Relaxed structures: amorphous Si58B27La15 oxynitride with 42% N

A learned potential made each cell by melting and quenching, and DFT then relaxed it at 0 K.

A cell of the glass, with its volume free (B11La6N25O34Si23), relaxed in r2SCAN+rVV10:
99
Lattice="10.7344 0 0 0 10.7344 0 0 0 10.7344" pbc="T T T"
O 6.908 0.295 0.316
La 0.942 7.172 0.327
N 4.865 8.929 0.443
B 10.1 9.648 0.506
N 0.764 9.686 0.481
N 8.916 7.068 0.627
B 5.353 3.146 0.657
La 0.705 3.325 0.686
B 6.211 8.432 0.74
O 8.558 4.257 1.071
Si 4.023 10.228 1.201
B 6.224 1.013 1.261
N 6.496 2.441 1.347
O 4.27 3.509 1.439
B 1.464 10.318 1.524
O 9.159 1.72 1.551
O 1.643 5.364 1.624
Si 8.037 2.898 1.759
N 9.31 9.664 1.815
O 6.839 8.281 1.934
Si 8.485 8.075 2.046
N 5.212 0.41 2.07
N 0.851 0.8 2.078
N 2.68 9.676 2.122
Si 9.869 0.486 2.447
O 0.639 7.997 2.853
Si 4.595 3.911 3.009
B 1.337 1.73 3.147
N 0.791 3.055 3.1
O 5.791 4.978 3.075
Si 2.164 5.608 3.151
O 2.919 7.056 3.266
Si 2.134 8.51 3.299
O 8.108 3.265 3.352
O 8.693 7.208 3.401
O 3.242 4.515 3.626
Si 5.325 0.967 3.677
O 4.932 2.552 3.822
N 9.751 0.735 4.173
N 7.028 1.089 4.159
B 0.539 3.943 4.213
O 0.876 5.311 4.185
B 7.426 2.501 4.262
N 1.829 1.287 4.435
La 7.082 5.758 4.644
N 4.352 0.033 4.657
La 10.207 8.297 4.923
N 1.92 9.141 4.874
Si 8.277 0.257 5.027
O 8.295 9.404 5.032
Si 0.251 1.628 5.075
Si 2.68 10.675 5.149
O 7.226 3.212 5.397
N 10.629 3.327 5.383
O 5.163 4.36 5.987
N 4.333 6.978 6.243
Si 4.807 0.076 6.327
O 0.494 0.793 6.428
O 8.422 0.882 6.548
Si 6.008 3.013 6.499
O 5.796 9.48 6.471
O 8.904 5.276 6.666
Si 10.063 4.079 6.836
N 5.263 1.605 6.869
Si 4.384 5.448 6.943
N 6.985 6.978 6.893
Si 5.585 7.909 6.922
N 3.162 10.595 6.886
O 2.935 4.749 7.208
La 2.462 8.294 7.288
B 0.199 0.005 7.462
O 0.462 4.923 7.588
N 0.209 9.306 7.683
O 9.474 2.953 7.825
O 6.81 3.586 7.77
Si 8.061 6.151 7.86
Si 8.928 1.443 8.001
Si 1.854 4.93 8.425
O 5.11 5.407 8.423
O 4.739 8.309 8.393
N 10.24 0.556 8.623
O 9.063 7.234 8.586
La 3.654 1.762 8.836
B 10.198 9.828 8.843
O 5.828 10.61 9.044
O 7.739 1.348 9.086
Si 6.205 4.355 9.066
O 1.998 6.431 9.056
O 2.003 3.623 9.401
N 7.663 5.294 9.395
Si 5.479 9.081 9.587
B 6.861 0.553 9.705
Si 8.487 7.983 9.925
N 5.366 3.262 10.001
N 9.478 9.323 9.973
N 6.848 8.253 10.142
O 10.385 5.153 10.343
O 3.479 0.47 10.727
Si 8.821 5.418 10.692

A cell of the glass, with its volume free (B11La6N25O34Si23), relaxed in r2SCAN+rVV10:
99
Lattice="10.7721 0 0 0 10.7721 0 0 0 10.7721" pbc="T T T"
O 3.723 1.26 0.008
B 2.753 4.789 0.139
La 5.923 10.025 0.148
B 9.221 10.222 0.062
O 9.881 2.848 0.37
B 4.629 6.472 0.433
N 10.225 0.086 0.637
N 3.618 3.706 0.599
La 1.971 0.053 0.965
Si 0.394 3.656 1.11
N 8.156 5.448 1.226
O 3.953 9.083 1.209
O 10.289 7.067 1.339
O 8.037 1.727 1.435
Si 9.802 1.497 1.508
N 5.096 5.833 1.583
O 0.735 2.15 1.828
O 6.145 3.711 1.892
Si 4.521 4.195 1.942
O 7.206 10.138 2.036
Si 6.691 5.335 2.054
Si 9.59 5.889 2.184
N 10.599 4.524 2.421
B 4.075 9.322 2.527
Si 7.705 0.703 2.761
O 3.432 10.51 2.925
N 9.431 0.955 3.189
N 3.707 3.894 3.332
O 4.779 8.629 3.482
O 6.778 5.733 3.613
O 10.256 9.186 3.573
O 6.503 1.045 3.812
N 9.302 6.518 3.824
N 1.272 0.582 4.075
Si 10.484 10.71 4.138
La 0.186 3.11 4.35
B 3.052 4.102 4.421
Si 10.34 7.761 4.361
Si 2.829 0.109 4.46
O 1.188 7.545 4.55
Si 7.863 6.163 4.721
B 4.629 9.076 4.786
O 4.008 1.184 4.954
Si 5.61 1.55 5.074
O 5.924 3.134 5.238
N 3.26 9.356 5.275
N 8.523 2.371 5.533
N 2.21 4.212 5.477
O 5.718 9.405 5.507
O 7.304 7.332 5.663
Si 2.205 8.063 5.741
O 7.972 4.924 5.756
N 9.996 10.689 5.831
O 9.839 8.021 5.899
Si 7.364 3.454 6.012
O 2.972 6.734 6.237
Si 9.375 1.381 6.535
B 6.354 10.121 6.499
N 6.063 0.77 6.616
Si 2.799 5.186 6.744
Si 10.472 9.284 6.694
O 10.681 2.391 6.795
O 1.876 1.116 6.954
N 1.3 8.78 7.041
O 4.321 4.736 7.172
Si 7.076 7.727 7.214
N 7.331 9.435 7.307
B 1.055 2.012 7.475
N 6.75 3.245 7.691
N 5.464 7.387 7.769
N 8.561 0.983 8.015
Si 6.909 1.541 7.958
O 1.752 5.114 8.02
La 3.678 0.77 8.218
O 9.88 9.321 8.206
Si 5.22 3.961 8.271
B 4.571 8.32 8.382
Si 8.432 10.08 8.452
N 7.78 6.894 8.551
O 1.225 2.642 8.7
Si 1.828 8.773 8.67
O 4.894 9.62 8.657
N 3.28 7.892 8.829
Si 0.799 4.213 9.037
N 4.299 2.882 9.101
O 10.022 4.672 9.072
Si 6.213 6.609 9.107
O 6.396 1.141 9.439
O 5.892 5.021 9.38
O 1.873 10.187 9.427
O 1.256 7.53 9.71
B 2.648 7.067 9.777
La 9.692 6.938 9.952
N 8.26 9.646 10.097
B 3.901 2.612 10.428
La 7.759 3.445 10.446
O 5.566 7.299 10.484
N 1.349 4.424 10.673
N 3.273 6.135 10.682

A cell of the glass, with its volume free (B10La6N24O34Si23), relaxed in r2SCAN+rVV10:
97
Lattice="10.544 0 0 0 10.544 0 0 0 10.544" pbc="T T T"
O 5.918 8.386 0.174
La 8.308 9.298 0.205
O 3.825 3.856 0.331
Si 2.044 6.561 0.445
B 10.023 7.241 0.384
N 6.407 2.181 0.507
N 8.759 6.587 0.541
O 2.014 10.131 0.893
O 8.272 4.033 0.992
Si 4.606 7.775 0.965
N 9.037 1.46 1.067
O 4.857 6.218 1.234
N 0.653 7.13 1.247
Si 7.733 2.55 1.472
Si 4.012 4.838 1.698
Si 8.579 5.457 1.779
N 2.45 5.568 1.837
B 9.854 0.902 2.126
O 4.394 8.888 2.119
O 0.654 1.245 2.21
Si 2.081 0.382 2.331
N 3.607 1.031 2.493
Si 0.937 6.035 2.54
O 6.378 0.084 2.597
N 9.991 5.181 2.662
N 4.861 3.982 2.82
Si 4.724 10.367 2.789
N 7.282 5.611 2.902
O 7.434 8.355 2.882
O 7.354 2.871 3.047
N 9.3 10.456 3.038
Si 6.389 4.206 3.399
Si 7.632 9.931 3.481
Si 6.793 7.044 3.654
O 5.153 6.953 3.812
N 1.643 9.973 3.78
Si 10.146 5.019 4.336
N 0.902 6.202 4.293
Si 10.543 10.229 4.278
O 10.329 3.43 4.522
N 4.442 10.065 4.508
O 3.323 5.034 4.868
Si 4.04 6.53 4.914
Si 2.864 9.463 4.921
La 4.294 2.421 4.988
N 2.79 7.705 5.031
O 6.193 4.235 5.054
O 9.922 8.98 5.106
N 7.358 10.121 5.085
B 1.444 7.125 5.211
O 7.302 7.164 5.173
O 0.005 1.005 5.254
O 9.161 5.414 5.507
Si 5.772 10.158 5.628
Si 0.472 2.54 5.683
N 2.088 3.047 5.726
B 2.456 4.439 5.838
Si 8.086 6.308 6.292
O 5.699 1.019 6.412
N 4.851 6.435 6.428
O 0.828 7.521 6.437
O 2.445 9.96 6.438
Si 5.712 4.858 6.593
O 5.455 8.856 6.554
Si 10.02 8.484 6.665
O 2.037 5.17 6.915
La 8.314 0.938 6.982
O 4.627 3.778 7.013
O 10.299 2.7 7.137
B 5.33 7.627 7.078
O 8.893 7.421 7.161
N 7.17 5.331 7.272
N 9.967 9.808 7.667
B 2.339 10.496 7.724
La 2.681 7.123 7.978
N 2.898 1.201 8.113
La 1.79 3.298 8.509
O 5.237 7.66 8.459
N 1.66 9.63 8.774
B 0.213 10.026 8.807
B 4.104 0.969 8.851
O 7.66 1.968 8.926
O 6.967 9.818 8.883
N 5.109 1.929 9.155
La 8.262 4.544 9.196
Si 5.584 9.102 9.254
N 4.214 10.089 9.43
B 6.507 1.776 9.641
O 1.79 5.74 9.605
O 6.108 4.486 9.731
O 10.203 0.344 9.831
O 10.403 2.778 9.889
O 10.089 8.22 9.963
Si 2.719 9.516 10.139
Si 5.221 3.259 10.271
B 9.923 1.632 10.362
N 3.158 7.845 10.526

A cell of the glass, with its volume free (B11La6N25O34Si23), relaxed in r2SCAN+rVV10:
99
Lattice="10.7621 0 0 0 10.7621 0 0 0 10.7621" pbc="T T T"
B 5.556 8.072 0.014
N 8.919 9.174 0.098
N 3.216 5.297 0.309
O 6.872 7.938 0.271
N 4.805 9.306 0.272
N 9.166 2.395 0.514
B 2.118 4.709 0.663
B 7.737 8.945 0.8
N 1.116 9.212 0.757
Si 1.814 2.372 0.903
N 1.118 3.916 1.026
La 9.628 4.866 1.03
O 5.452 0.823 1.415
O 0.625 1.352 1.409
O 3.18 2.159 1.682
Si 5.458 9.948 1.723
Si 9.846 1.927 1.953
N 7.108 9.593 1.993
Si 1.112 8.407 2.182
O 0.213 7.025 2.375
N 9.273 0.444 2.536
N 5.526 4.73 2.571
B 5.985 6.084 2.561
O 7.287 6.57 2.668
N 4.68 6.85 2.682
B 4.298 5.419 2.841
B 3.954 8.051 2.799
O 2.569 8.054 2.899
O 4.493 9.368 2.926
N 9.978 3.171 3.031
La 4.814 2.462 3.257
Si 7.831 10.507 3.252
O 0.62 9.451 3.403
O 3.259 4.772 3.469
B 10.74 6.569 3.72
Si 10.216 10.537 3.762
Si 8.022 6.304 4.103
N 6.794 0.649 4.213
O 7.89 4.689 4.289
O 1.02 5.913 4.318
O 8.906 9.624 4.291
N 9.55 6.834 4.385
Si 10.719 2.75 4.473
O 1.532 3.246 4.515
Si 2.09 4.751 4.599
N 0.19 0.986 4.773
O 3.708 0.913 5.094
La 2.393 9.821 5.103
O 7.082 6.918 5.339
Si 8.343 3.925 5.645
Si 7.258 1.072 5.788
N 9.896 3.376 5.829
N 7.053 2.807 5.941
O 2.799 7.872 6.036
O 8.805 0.644 6.218
B 3.724 1.671 6.22
N 4.442 2.907 6.196
B 5.792 3.412 6.239
N 2.648 5.054 6.17
Si 10.43 0.591 6.407
O 0.211 9.78 6.38
La 9.24 8.289 6.479
N 5.586 4.799 6.695
Si 6.755 5.981 6.674
O 8.186 5.157 6.855
Si 2.408 6.586 6.883
O 6.562 0.413 7.15
Si 3.938 4.396 7.128
O 2.957 1.303 7.352
O 0.863 6.684 7.483
O 0.179 1.316 7.742
O 6.378 7.198 7.686
N 3.637 6.285 8.1
La 10.138 3.559 8.206
O 4.577 9.094 8.312
Si 4.937 7.485 8.384
N 8.592 9.697 8.409
Si 7.59 0.331 8.473
O 3.509 3.568 8.531
N 8.408 1.797 8.801
Si 3.146 2 8.863
O 9.953 7.851 8.981
Si 0.483 6.85 9.105
B 9.004 8.85 9.481
N 4.284 0.958 9.623
O 2.407 9.834 9.605
Si 4.036 9.994 9.611
O 0.043 5.421 9.663
O 8.368 4.317 9.822
O 6.681 0.137 9.86
Si 3.321 6.438 9.908
N 1.89 7.446 9.869
O 1.875 2.043 9.956
N 4.897 7.08 10.015
Si 7.981 2.765 10.123
La 10.427 0.307 10.152
B 1.819 8.81 10.402
Si 5.683 1.215 10.556
O 6.386 2.661 10.58

A cell of the glass, with its volume free (B11La6N25O36Si24), relaxed in r2SCAN+rVV10:
102
Lattice="10.9541 0 0 0 10.9541 0 0 0 10.9541" pbc="T T T"
Si 7.739 1.114 0.068
O 8.399 10.577 0.266
N 1.614 7.254 0.412
O 6.66 5.924 0.772
La 4.813 4.757 0.853
Si 0.075 7.854 0.918
N 0.224 10.75 0.909
Si 10.692 5.018 1.1
Si 0.818 1.404 1.224
B 3.667 1.899 1.197
O 10.076 6.553 1.19
B 2.802 7.238 1.346
Si 9.076 2.687 1.381
N 9.187 4.339 1.425
O 3.58 8.379 1.537
N 7.504 1.962 1.569
N 2.383 1.735 1.815
N 3.151 6.008 2.01
B 0.506 10.004 2.123
N 4.618 1.975 2.25
N 10.532 2.166 2.204
N 0.959 4.631 2.231
O 5.828 8.815 2.339
N 10.937 8.707 2.376
B 4.45 8.816 2.539
Si 6.229 2.368 2.693
O 6.265 3.997 2.769
B 2.104 5.383 2.767
La 7.899 5.642 2.988
O 1.397 10.547 3.01
N 8.274 7.959 3.143
Si 0.332 3.335 3.205
O 7.9 10.688 3.233
Si 7.162 9.191 3.283
Si 3.108 2.058 3.423
Si 9.87 8.27 3.699
N 3.915 9.318 3.789
O 1.483 2.531 4.036
O 10.507 6.793 4.114
Si 2.528 10.261 4.122
O 6.491 1.688 4.17
O 3.762 3.35 4.251
N 2.082 5.433 4.265
O 3.147 0.781 4.448
N 10.469 4.185 4.432
Si 7.24 0.318 4.661
Si 0.453 5.664 4.869
O 9.806 9.261 4.949
N 6.495 9.669 4.861
Si 3.42 4.699 5.075
O 4.849 5.481 5.151
Si 4.893 9.317 5.239
O 1.874 9.58 5.418
B 9.471 3.992 5.451
O 8.519 4.998 5.598
O 4.667 7.887 5.958
O 7.945 0.63 6.082
O 9.529 2.93 6.259
Si 5.329 6.491 6.339
La 0.924 2.671 6.38
O 6.93 6.691 6.371
O 4.414 10.349 6.403
N 0.477 5.631 6.52
O 3.028 4.324 6.675
N 0.305 0.285 6.927
Si 1.192 9.807 6.857
Si 8.142 5.788 7.031
La 8.834 9.551 6.969
O 0.276 8.482 7.122
O 9.267 6.98 7.424
Si 0.009 6.892 7.458
O 4.826 5.881 7.738
Si 3.966 10.097 7.948
O 2.38 9.835 7.999
La 8.069 2.558 8.086
B 10.697 0.594 8.195
Si 3.712 4.783 8.18
N 7.926 4.814 8.355
N 10.793 2.092 8.604
O 4.572 3.388 8.577
O 4.765 8.835 8.64
O 6.668 10.228 8.638
O 2.347 2.079 8.652
N 4.539 0.535 8.795
B 6.136 8.923 8.796
O 0.529 6.809 8.977
O 7.017 7.95 8.994
B 5.956 0.396 9.116
N 10.005 10.677 9.052
Si 3.919 2.049 9.237
B 1.165 2.135 9.319
N 2.878 5.268 9.531
N 6.63 1.396 9.819
B 10.387 2.143 10.042
Si 1.494 6.037 10.045
La 8.22 6.411 10.193
O 0.327 4.934 10.547
N 9.135 2.149 10.655
N 0.744 2.165 10.657
O 10.082 8.59 10.739
Si 9.927 10.233 10.671
O 3.908 2.296 10.839

A cell of the glass, with its volume free (B11La6N25O34Si23), relaxed in r2SCAN+rVV10:
99
Lattice="10.8752 0 0 0 10.8752 0 0 0 10.8752" pbc="T T T"
O 2.343 1.757 0.227
Si 1.361 7.891 0.411
B 6.813 9.177 0.375
N 0.11 1.09 0.62
Si 9.496 0.375 0.696
N 5.768 2.883 1.546
N 6.488 9.654 1.54
O 9.808 9.822 1.54
La 5.849 6.391 1.739
N 8.257 1.044 1.759
O 8.365 4.098 1.931
O 10.131 6.227 1.942
B 4.853 2.078 2.091
N 1.133 7.914 2.127
La 1.711 0.39 2.313
O 3.961 1.218 2.308
Si 7.277 10.751 2.548
Si 6.931 3.542 2.643
B 10.682 7.31 2.567
O 3.969 7.534 2.606
Si 9.405 5.041 2.797
B 8.683 1.837 2.903
O 10.001 1.876 3.246
Si 9.831 9.592 3.165
O 10.761 4.288 3.276
Si 2.481 7.745 3.302
N 6.235 4.795 3.494
O 7.011 7.641 3.463
N 9.839 7.957 3.584
O 6.143 0.377 3.659
O 8.326 10.105 3.689
N 7.645 2.41 3.773
O 0.054 10.454 3.92
N 1.597 2.326 4.095
N 2.799 9.274 4.091
Si 0.003 2.956 4.155
N 8.54 5.608 4.175
O 2.069 6.595 4.335
Si 8.39 7.303 4.3
La 5.264 9.013 4.295
B 7.144 5.171 4.516
Si 6.513 1.606 4.803
O 5.138 2.451 4.99
B 2.183 2.215 5.257
N 10.178 2.941 5.651
Si 2.588 9.562 5.695
La 9.526 0.598 5.833
O 6.762 5.339 5.862
O 5.137 7.493 5.988
N 7.907 7.723 5.982
O 1.556 10.766 6.21
N 7.046 0.99 6.263
N 2.857 2.128 6.438
Si 4.481 2.937 6.434
La 2.333 5.787 6.443
O 4.121 4.466 6.471
Si 6.477 6.796 6.499
N 4.008 10.333 6.498
O 10.459 8.471 6.555
O 2.178 8.332 6.684
B 10.316 3.471 6.909
Si 2.756 0.566 7.14
Si 8.982 8.213 7.21
B 6.201 1.144 7.425
O 0.63 4.096 7.48
Si 0.834 8.345 7.636
N 5.202 2.135 7.734
O 10.491 0.994 7.824
N 8.741 9.797 7.828
O 9.429 3.409 8.009
Si 4.588 10.088 8.143
O 6.315 6.846 8.249
N 0.843 6.821 8.258
O 3.738 6.417 8.433
N 6.129 0.003 8.483
N 8.956 7.142 8.596
O 4.647 8.615 8.683
Si 10.09 10.623 8.72
N 0.687 9.67 8.765
N 3.007 10.83 8.796
B 4.832 7.265 8.883
Si 10.705 3.854 8.959
Si 7.608 10.183 9.066
Si 10.472 6.665 9.349
Si 7.518 7.105 9.519
B 1.941 9.976 9.481
O 0.687 2.83 9.81
O 10.364 5.129 9.872
N 8.9 0.066 9.992
Si 3.492 5.957 10.014
N 7.144 8.771 10.002
La 4.338 2.292 10.097
O 3.662 4.405 10.256
O 4.859 6.875 10.321
O 10.772 7.65 10.634
O 2.117 9.322 10.718
B 1.008 1.914 10.789
O 7.408 6.232 10.819
O 2.314 6.639 10.866
